Relaxed structures: Pnma MoO3(100) on P-31m BaSb2O6(10-12)

4 cells of MoO3(100) on 1 of BaSb2O6(10-12), with [011] along [1-210]; the film is strained by +3.2% and −2.9% in the plane and −0.7% along its normal. The learned potential PET-MAD placed the film on the substrate, for up to three pairs of terminations. DFT then relaxed up to 6 Å on each side of the interface, with the rest of the substrate held and the rest of the film rigid, and the same atoms of each slab alone.

The interface (8 Ba, 24 Mo, 120 O and 16 Sb atoms), relaxed in r2SCAN+rVV10:
168
Lattice="5.3134 0 0 0 10.8561 0 0 0 53.76" pbc="T T F"
O 3.589 7.866 6.751
O 2.026 0.107 6.985
Sb 2.525 9.164 7.535
O 4.271 1.929 7.778
Ba 2.63 5.605 8.03
O 1.647 2.902 8.348
O 1.196 8.096 8.301
Sb 2.659 1.177 8.613
O 3.315 10.125 9.044
O 4.701 4.423 9.306
Sb 5.296 2.485 9.384
O 1.019 0.794 9.687
O 3.656 1.75 10.271
O 1.655 5.806 10.34
Ba 0.086 9.241 10.39
O 4.281 6.736 10.869
Sb 5.306 5.031 11.131
O 0.608 3.155 11.194
O 2.041 8.22 11.842
Sb 2.66 6.333 11.977
O 3.678 4.64 12.226
Ba 2.657 2.208 12.779
O 1.021 5.542 12.791
O 4.292 9.729 12.767
O 1.636 10.632 13.332
Sb 2.657 8.936 13.592
O 3.271 7.041 13.729
O 4.699 1.275 14.27
Sb 0 10.236 14.406
O 1.021 8.541 14.667
O 1.636 2.774 15.208
Ba 0 6.109 15.22
O 3.678 9.443 15.232
O 4.292 3.677 15.772
Sb 0 1.981 16.033
O 0.615 0.086 16.17
O 2.042 5.176 16.71
Sb 2.657 3.281 16.847
O 3.678 1.585 17.108
O 4.292 6.675 17.648
O 1.021 2.488 17.672
Ba 2.657 10.01 17.66
O 1.636 7.578 18.213
Sb 2.657 5.882 18.474
O 3.271 3.987 18.61
O 4.699 9.077 19.151
Sb 0 7.182 19.288
O 1.021 5.486 19.548
Ba 0 3.054 20.101
O 3.678 6.389 20.113
O 1.636 10.576 20.089
O 4.275 0.619 20.636
Sb 5.304 9.793 20.899
O 0.605 7.905 21.035
Sb 2.655 0.233 21.736
O 2.057 2.112 21.657
O 3.684 9.395 22.005
Ba 2.559 6.943 22.507
O 0.993 10.331 22.529
O 4.331 3.482 22.57
O 1.667 4.478 23.175
O 3.262 0.85 23.548
Sb 2.685 2.782 23.452
O 4.668 5.946 23.74
Sb 0.007 4.072 24.206
O 1.023 2.369 24.475
O 1.265 8.107 24.52
Ba 5.29 10.599 24.869
O 3.72 3.308 25.06
Sb 0.029 6.937 25.284
O 0.574 5.153 25.853
O 4.02 8.091 25.888
O 3.312 5.247 27.246
O 0.728 2.037 27.295
O 3.392 10.615 27.266
O 0.952 7.544 27.355
Mo 0.683 2.389 28.928
Mo 3.333 5.129 28.897
Mo 3.339 10.556 28.946
O 4.733 3.619 29.047
Mo 0.718 7.799 29.011
O 4.783 9.046 29.052
O 2.075 0.871 29.289
O 2.131 3.567 29.332
O 2.114 6.306 29.372
O 4.81 6.298 29.429
O 2.168 9.006 29.426
O 4.774 0.86 29.453
O 0.778 2.254 31.268
O 3.515 4.881 31.318
O 0.789 7.681 31.274
O 3.515 10.319 31.298
O 3.472 2.146 31.512
O 0.886 4.918 31.51
O 3.492 7.577 31.523
O 0.887 10.351 31.519
Mo 4.965 0.734 31.779
Mo 2.3 3.445 31.782
Mo 4.949 6.144 31.78
Mo 2.312 8.872 31.782
O 4.881 0.805 33.445
O 2.224 3.519 33.445
O 4.881 6.233 33.445
O 2.224 8.947 33.445
O 2.221 0.802 34.021
O 4.878 3.516 34.021
O 2.221 6.23 34.021
O 4.878 8.944 34.021
Mo 2.291 0.724 35.69
Mo 4.948 3.438 35.69
Mo 2.291 6.152 35.69
Mo 4.948 8.866 35.69
O 0.914 2.26 35.955
O 3.57 4.974 35.955
O 0.914 7.688 35.955
O 3.57 10.402 35.955
O 3.51 2.268 36.172
O 0.854 4.982 36.172
O 3.51 7.696 36.172
O 0.854 10.41 36.172
O 2.157 0.911 38.047
O 4.814 3.625 38.047
O 2.157 6.339 38.047
O 4.814 9.053 38.047
O 4.76 0.926 38.266
O 2.103 3.64 38.266
O 4.76 6.354 38.266
O 2.103 9.068 38.266
Mo 3.359 2.439 38.532
Mo 0.702 5.153 38.532
Mo 3.359 7.867 38.532
Mo 0.702 10.581 38.532
O 3.433 2.36 40.2
O 0.776 5.074 40.2
O 3.433 7.788 40.2
O 0.776 10.502 40.2
O 0.772 2.358 40.781
O 3.429 5.072 40.781
O 0.772 7.786 40.781
O 3.429 10.5 40.781
Mo 0.686 2.425 42.448
Mo 3.342 5.139 42.448
Mo 0.686 7.853 42.448
Mo 3.342 10.567 42.448
O 2.149 0.985 42.719
O 4.806 3.699 42.719
O 2.149 6.413 42.719
O 4.806 9.127 42.719
O 4.837 0.948 42.922
O 2.18 3.662 42.922
O 4.837 6.376 42.922
O 2.18 9.09 42.922
O 0.846 2.305 44.824
O 3.503 5.019 44.824
O 0.846 7.733 44.824
O 3.503 10.447 44.824
O 3.549 2.272 45.045
O 0.892 4.986 45.045
O 3.549 7.7 45.045
O 0.892 10.414 45.045
Mo 4.965 0.792 45.31
Mo 2.308 3.507 45.31
Mo 4.965 6.221 45.31
Mo 2.308 8.935 45.31
O 4.888 0.874 46.969
O 2.231 3.588 46.969
O 4.888 6.302 46.969
O 2.231 9.016 46.969

The strained slab of Pnma MoO3(100) alone (24 Mo and 72 O atoms), relaxed in r2SCAN+rVV10:
96
Lattice="5.3134 0 0 0 10.8561 0 0 0 33.6" pbc="T T F"
O 0.688 2.294 7.015
O 3.341 5.016 7.015
O 0.68 7.721 7.011
O 3.348 10.446 7.012
Mo 0.606 2.37 8.676
Mo 3.263 5.085 8.676
Mo 0.607 7.799 8.673
Mo 3.262 10.512 8.674
O 2.102 0.967 8.948
O 4.758 3.679 8.947
O 2.101 6.394 8.944
O 4.756 9.107 8.941
O 4.78 0.913 9.156
O 2.123 3.628 9.157
O 4.779 6.343 9.155
O 2.124 9.055 9.152
O 0.809 7.688 11.049
O 3.463 10.403 11.05
O 0.807 2.26 11.051
O 3.464 4.974 11.052
O 3.518 2.236 11.259
O 0.863 4.953 11.258
O 3.517 7.665 11.256
O 0.864 10.382 11.255
Mo 4.897 0.71 11.528
Mo 2.24 3.424 11.528
Mo 4.896 6.139 11.528
Mo 2.24 8.853 11.527
O 4.825 0.797 13.194
O 2.169 3.511 13.194
O 4.825 6.225 13.194
O 2.169 8.939 13.194
O 2.166 0.793 13.769
O 4.822 3.507 13.769
O 2.166 6.221 13.769
O 4.822 8.935 13.769
Mo 2.236 0.715 15.439
Mo 4.893 3.429 15.439
Mo 2.236 6.143 15.439
Mo 4.893 8.857 15.439
O 0.858 2.251 15.703
O 3.515 4.965 15.703
O 0.858 7.679 15.703
O 3.515 10.393 15.703
O 3.455 2.259 15.921
O 0.798 4.973 15.921
O 3.455 7.687 15.921
O 0.798 10.401 15.921
O 2.102 0.902 17.796
O 4.758 3.616 17.796
O 2.102 6.33 17.796
O 4.758 9.044 17.796
O 4.704 0.917 18.015
O 2.048 3.631 18.015
O 4.704 6.346 18.015
O 2.048 9.06 18.015
Mo 3.304 2.43 18.28
Mo 0.647 5.144 18.28
Mo 3.304 7.858 18.28
Mo 0.647 10.572 18.28
O 3.378 2.351 19.949
O 0.721 5.065 19.949
O 3.378 7.779 19.949
O 0.721 10.493 19.949
O 0.717 2.349 20.529
O 3.374 5.063 20.529
O 0.717 7.777 20.529
O 3.374 10.491 20.529
Mo 0.63 2.417 22.196
Mo 3.287 5.131 22.196
Mo 0.63 7.845 22.196
Mo 3.287 10.559 22.196
O 2.094 0.976 22.468
O 4.75 3.69 22.468
O 2.094 6.404 22.468
O 4.75 9.118 22.468
O 4.781 0.94 22.671
O 2.125 3.654 22.671
O 4.781 6.368 22.671
O 2.125 9.082 22.671
O 0.791 2.296 24.573
O 3.448 5.01 24.573
O 0.791 7.724 24.573
O 3.448 10.438 24.573
O 3.494 2.263 24.794
O 0.837 4.977 24.794
O 3.494 7.691 24.794
O 0.837 10.405 24.794
Mo 4.909 0.784 25.058
Mo 2.252 3.498 25.058
Mo 4.909 6.212 25.058
Mo 2.252 8.926 25.058
O 4.832 0.866 26.718
O 2.175 3.579 26.718
O 4.832 6.293 26.718
O 2.175 9.008 26.718
